Relaxed structures: Cmcm DyCl3(001) on R-3m Ba3Nb2O8(01-15)

3 cells of DyCl3(001) on 1 of Ba3Nb2O8(01-15), with [1-10] along [2-1-10]; the film is strained by +4.3% and −3.4% in the plane and −0.6% along its normal. The learned potential PET-MAD placed the film on the substrate, for up to three pairs of terminations. DFT then relaxed up to 6 Å on each side of the interface, with the rest of the substrate held and the rest of the film rigid, and the same atoms of each slab alone.

The interface (18 Ba, 45 Cl, 15 Dy, 12 Nb and 48 O atoms), relaxed in r2SCAN+rVV10:
138
Lattice="6.0061 0 0 -3.003 11.2157 0 0 0 53.76" pbc="T T F"
O 5.446 1.07 6.859
O 4.572 4.498 7.046
O 1.703 4.221 7.309
O 2.743 9.28 7.503
Ba 3.075 6.523 7.918
Ba 3.322 2.288 7.955
Nb 0.086 4.66 8.048
Nb 2.984 11.062 8.071
Ba 0.1 9.059 8.237
O 0.213 6.502 8.381
O 1.752 0.112 8.656
O 4.757 0.196 9.424
O -0.259 3.798 9.657
O -1.627 8.283 10.098
O 2.897 5.455 10.177
O 1.304 8.54 10.443
O 2.926 2.377 10.697
Ba -0.015 6.319 11.342
Nb 2.972 8.651 11.256
Ba -0.031 1.906 11.359
Nb 2.993 4.097 11.421
Ba -0.054 10.879 11.381
O 3.205 10.375 11.897
O 1.495 4.31 12.482
O 4.511 4.31 12.482
O 3.003 7.5 12.689
O 0 9.221 13.325
O 1.495 1.195 13.532
O 4.511 1.195 13.532
O 0 6.311 14.125
Nb 3.003 1.472 14.567
Ba 0 3.65 14.646
Ba 3.003 5.875 14.668
Nb 0 8.054 14.747
Ba 3.003 10.37 14.657
O 3.003 3.214 15.189
O -1.508 8.33 15.782
O 1.508 8.33 15.782
O 3.003 0.304 15.989
O 0 2.025 16.625
O 1.508 5.215 16.832
O 4.498 5.215 16.832
O 3.003 10.332 17.425
Nb 0 5.492 17.867
Ba 3.003 7.67 17.946
Nb 0 0.858 18.047
Ba 3.003 3.175 17.957
Ba 0 9.896 17.968
O 0 7.234 18.489
O 1.508 1.135 19.082
O 4.498 1.135 19.082
O 0 4.325 19.289
O 3.003 6.046 19.926
O -1.495 9.236 20.132
O 1.495 9.236 20.132
O 3.043 3.135 20.731
Ba -0.088 7.141 21.196
Nb 3 9.429 21.192
Ba 3 0.459 21.322
Ba -0.05 2.685 21.264
Nb 2.964 4.886 21.344
O 2.89 11.142 21.958
O 1.351 5.089 22.225
O 3.074 7.967 22.292
O 4.482 5.106 22.383
O 1.633 2.225 23.432
O -0.529 10.287 23.478
O 4.586 2.167 23.824
O -0.144 7.368 23.911
Ba 0.068 4.546 24.363
Nb 2.97 2.605 24.65
Ba 3.227 7.016 24.654
Nb 0.097 9.038 24.661
O 1.925 9.159 24.721
Ba 0.286 0.187 24.772
O 2.816 4.411 24.941
O 2.341 1.633 26.135
O -1.239 9.003 26.054
Cl 4.967 2.961 26.907
Cl -0.173 6.306 26.853
Cl 0.991 10.553 26.974
Cl 2.894 7.349 28.066
Dy 2.954 1.476 28.242
Dy -0.919 8.933 28.202
Cl 0.765 0.012 28.29
Cl 1.926 3.965 28.258
Dy 4.277 5.075 28.636
Cl 4.776 2.871 30.011
Cl -0.173 6.787 29.962
Cl 0.644 10.48 29.97
Cl 1.902 1.801 31.024
Cl 2.951 5.5 31.023
Cl -2.121 9.163 31.018
Cl 4.879 0.91 32.594
Dy 3.629 3.282 32.595
Cl -0.126 4.649 32.594
Dy -1.376 7.02 32.595
Cl 0.875 8.387 32.594
Dy -0.375 10.759 32.595
Cl 1.904 1.76 34.147
Cl 2.905 5.499 34.147
Cl -2.1 9.237 34.147
Cl 4.696 2.989 35.252
Cl -0.309 6.727 35.252
Cl 0.692 10.466 35.252
Cl 0.72 0.101 36.805
Dy 2.974 1.467 36.804
Cl 1.721 3.84 36.805
Dy 3.975 5.206 36.804
Cl 2.722 7.578 36.805
Dy -1.03 8.944 36.804
Cl 4.7 2.988 38.352
Cl -0.305 6.726 38.352
Cl 0.696 10.465 38.352
Cl 1.901 1.762 39.459
Cl 2.902 5.5 39.459
Cl -2.103 9.239 39.459
Cl 4.879 0.91 41.006
Dy 3.629 3.282 41.007
Cl -0.126 4.649 41.006
Dy -1.376 7.02 41.007
Cl 0.875 8.387 41.006
Dy -0.375 10.759 41.007
Cl 1.907 1.76 42.575
Cl 2.908 5.498 42.575
Cl -2.098 9.237 42.575
Cl 4.726 2.989 43.659
Cl -0.279 6.727 43.659
Cl 0.722 10.466 43.659
Dy 3.029 1.457 45.202
Dy 4.03 5.196 45.202
Dy -0.975 8.934 45.202
Cl 0.714 0.107 45.333
Cl 1.715 3.846 45.333
Cl 2.716 7.585 45.333
Cl 4.442 3.061 46.861
Cl -0.563 6.799 46.861
Cl 0.438 10.538 46.861

The strained slab of Cmcm DyCl3(001) alone (45 Cl and 15 Dy atoms), relaxed in r2SCAN+rVV10:
60
Lattice="6.0061 0 0 -3.003 11.2157 0 0 0 33.6" pbc="T T F"
Cl 4.431 3.06 6.774
Cl -0.574 6.798 6.774
Cl 0.427 10.537 6.774
Cl 0.699 0.107 8.292
Cl 1.7 3.846 8.292
Cl 2.701 7.584 8.292
Dy 3.02 1.454 8.424
Dy 4.021 5.192 8.424
Dy -0.984 8.931 8.424
Cl 4.719 2.987 9.966
Cl -0.287 6.725 9.966
Cl 0.714 10.464 9.966
Cl 1.903 1.759 11.035
Cl 2.904 5.497 11.035
Cl -2.101 9.236 11.035
Cl 4.881 0.913 12.594
Dy 3.631 3.285 12.595
Cl -0.124 4.652 12.594
Dy -1.374 7.024 12.595
Cl 0.877 8.39 12.594
Dy -0.373 10.762 12.595
Cl 1.906 1.763 14.147
Cl 2.907 5.502 14.147
Cl -2.098 9.24 14.147
Cl 4.698 2.992 15.252
Cl -0.307 6.73 15.252
Cl 0.694 10.469 15.252
Cl 0.722 0.104 16.806
Dy 2.976 1.47 16.805
Cl 1.723 3.843 16.806
Dy 3.977 5.209 16.805
Cl 2.724 7.582 16.806
Dy -1.028 8.947 16.805
Cl 4.702 2.991 18.352
Cl -0.303 6.73 18.352
Cl 0.698 10.468 18.352
Cl 1.903 1.765 19.459
Cl 2.904 5.504 19.459
Cl -2.101 9.242 19.459
Cl 4.881 0.913 21.006
Dy 3.631 3.285 21.007
Cl -0.124 4.652 21.006
Dy -1.374 7.024 21.007
Cl 0.877 8.39 21.006
Dy -0.373 10.762 21.007
Cl 1.909 1.763 22.575
Cl 2.91 5.501 22.575
Cl -2.095 9.24 22.575
Cl 4.728 2.992 23.659
Cl -0.277 6.73 23.659
Cl 0.724 10.469 23.659
Dy 3.031 1.46 25.202
Dy 4.032 5.199 25.202
Dy -0.973 8.938 25.202
Cl 0.716 0.111 25.333
Cl 1.717 3.849 25.333
Cl 2.718 7.588 25.333
Cl 4.444 3.064 26.861
Cl -0.561 6.802 26.861
Cl 0.44 10.541 26.861
